Relaxed structures: Pb(111) on Ta2C(01−12) (anti-CdI2 structure)

The metal film is strained to fit the substrate, and the learned potential PET-MAD placed it. DFT then relaxed the substrate's upper half and the film's two nearest planes, with the rest of the film rigid.

The strained film alone (44 Pb atoms), relaxed in r2SCAN+rVV10:
44
Lattice="-6.2056 7.2948 0 -9.3085 -7.2948 0 0 0 30.2087" pbc="T T F"
Pb -6.208 -4.459 15.818
Pb -9.548 -3.834 15.799
Pb -4.17 -1.839 15.804
Pb -7.598 -1.155 15.769
Pb -10.995 -0.464 15.76
Pb -14.437 0.222 15.761
Pb -2.277 0.877 15.791
Pb -5.681 1.579 15.817
Pb -9.069 2.236 15.818
Pb -3.591 4.132 15.8
Pb -7.011 4.781 15.82
Pb -9.711 -5.744 18.546
Pb -7.785 -3.049 18.548
Pb -11.183 -2.375 18.538
Pb -2.388 -1.086 18.542
Pb -5.77 -0.421 18.489
Pb -9.126 0.213 18.51
Pb -12.53 0.88 18.514
Pb -3.776 2.209 18.541
Pb -7.163 2.861 18.548
Pb -5.249 5.581 18.545
Pb -10.579 3.563 18.577
Pb -7.717 -5.05 21.502
Pb -11.102 -4.387 21.502
Pb -5.743 -2.398 21.502
Pb -9.128 -1.734 21.502
Pb -12.512 -1.071 21.502
Pb -3.768 0.255 21.502
Pb -7.153 0.918 21.502
Pb -10.538 1.581 21.502
Pb -5.179 3.571 21.502
Pb -8.563 4.234 21.502
Pb -6.589 6.887 21.502
Pb -5.931 -4.387 24.362
Pb -9.316 -3.724 24.362
Pb -12.7 -3.061 24.362
Pb -3.956 -1.734 24.362
Pb -7.341 -1.071 24.362
Pb -10.726 -0.408 24.362
Pb -14.111 0.255 24.362
Pb -1.982 0.918 24.362
Pb -5.367 1.582 24.362
Pb -8.751 2.245 24.362
Pb -6.777 4.897 24.362

The substrate's slab alone (25 C and 50 Ta atoms), relaxed in r2SCAN+rVV10:
75
Lattice="-6.2056 7.2948 0 -9.3085 -7.2948 0 0 0 30.2087" pbc="T T F"
Ta -10.859 -1.873 5.5
Ta -7.756 -1.873 5.5
Ta -4.653 -1.872 5.5
Ta -7.756 5.422 5.5
Ta -4.653 5.422 5.5
C -12.41 -3.366 5.597
C -9.307 -3.366 5.597
C -6.204 -3.366 5.597
C -9.307 3.929 5.597
C -6.204 3.929 5.597
Ta -10.858 -4.801 6.101
Ta -7.756 -4.801 6.101
Ta -10.858 2.494 6.101
Ta -7.756 2.494 6.101
Ta -4.653 2.494 6.101
Ta -9.308 -7.133 7.157
Ta -12.411 0.162 7.157
Ta -9.308 0.162 7.157
Ta -6.205 0.162 7.157
Ta -3.102 0.162 7.157
C -13.962 -1.349 7.527
C -10.859 -1.349 7.527
C -7.756 -1.349 7.527
C -4.653 -1.349 7.527
C -7.756 5.945 7.527
Ta -12.411 -2.846 7.847
Ta -9.308 -2.846 7.847
Ta -6.205 -2.846 7.847
Ta -9.308 4.449 7.847
Ta -6.205 4.449 7.847
Ta -10.86 -5.164 8.99
Ta -7.757 -5.164 8.99
Ta -10.86 2.131 8.99
Ta -7.757 2.131 8.99
Ta -4.654 2.131 8.99
C -9.309 -6.671 9.308
C -12.411 0.624 9.308
C -9.309 0.624 9.308
C -6.206 0.624 9.308
C -3.103 0.624 9.308
Ta -13.963 -0.878 9.62
Ta -10.86 -0.878 9.62
Ta -7.757 -0.878 9.62
Ta -4.654 -0.878 9.62
Ta -1.551 -0.878 9.62
Ta -12.411 -3.196 10.766
Ta -9.308 -3.196 10.766
Ta -6.205 -3.196 10.766
Ta -9.308 4.098 10.766
Ta -6.205 4.098 10.766
C -10.86 -4.692 11.085
C -7.757 -4.692 11.085
C -10.86 2.602 11.085
C -7.757 2.602 11.085
C -4.654 2.602 11.085
Ta -9.309 -6.205 11.456
Ta -12.412 1.09 11.456
Ta -9.309 1.09 11.456
Ta -6.206 1.09 11.456
Ta -3.103 1.09 11.456
Ta -13.963 -1.243 12.513
Ta -10.86 -1.243 12.513
Ta -7.757 -1.243 12.513
Ta -4.654 -1.243 12.513
Ta -7.757 6.052 12.513
C -12.411 -2.677 13.014
C -9.309 -2.677 13.014
C -6.206 -2.677 13.014
C -9.309 4.617 13.014
C -6.206 4.617 13.014
Ta -10.86 -4.169 13.111
Ta -7.757 -4.169 13.111
Ta -10.86 3.126 13.111
Ta -7.757 3.126 13.111
Ta -4.654 3.126 13.111

The strained film alone (44 Pb atoms), relaxed in r2SCAN+rVV10:
44
Lattice="-6.2056 7.2948 0 -9.3085 -7.2948 0 0 0 30.2087" pbc="T T F"
Pb -9.288 -6.692 15.274
Pb -7.314 -4.04 15.274
Pb -10.699 -3.377 15.274
Pb -5.339 -1.387 15.274
Pb -8.724 -0.724 15.274
Pb -12.109 -0.061 15.274
Pb -3.365 1.265 15.274
Pb -6.75 1.929 15.274
Pb -10.135 2.592 15.274
Pb -4.775 4.581 15.274
Pb -8.16 5.244 15.274
Pb -10.819 -5.334 18.014
Pb -5.46 -3.345 18.014
Pb -8.845 -2.682 18.014
Pb -12.229 -2.019 18.014
Pb -3.485 -0.692 18.014
Pb -6.87 -0.029 18.014
Pb -10.255 0.634 18.014
Pb -13.64 1.297 18.014
Pb -4.896 2.623 18.014
Pb -8.28 3.287 18.014
Pb -6.306 5.939 18.014
Pb -8.748 -4.705 20.99
Pb -6.773 -2.052 20.99
Pb -10.158 -1.389 20.99
Pb -13.543 -0.726 20.99
Pb -1.414 -0.063 20.99
Pb -4.799 0.601 20.99
Pb -8.184 1.264 20.99
Pb -11.569 1.927 20.99
Pb -2.824 3.253 20.99
Pb -6.209 3.916 20.99
Pb -9.594 4.58 20.99
Pb -8.936 -6.694 23.85
Pb -6.961 -4.041 23.85
Pb -10.346 -3.378 23.85
Pb -4.987 -1.389 23.85
Pb -8.372 -0.726 23.85
Pb -11.757 -0.062 23.85
Pb -3.012 1.264 23.85
Pb -6.397 1.927 23.85
Pb -9.782 2.59 23.85
Pb -4.423 4.58 23.85
Pb -7.808 5.243 23.85
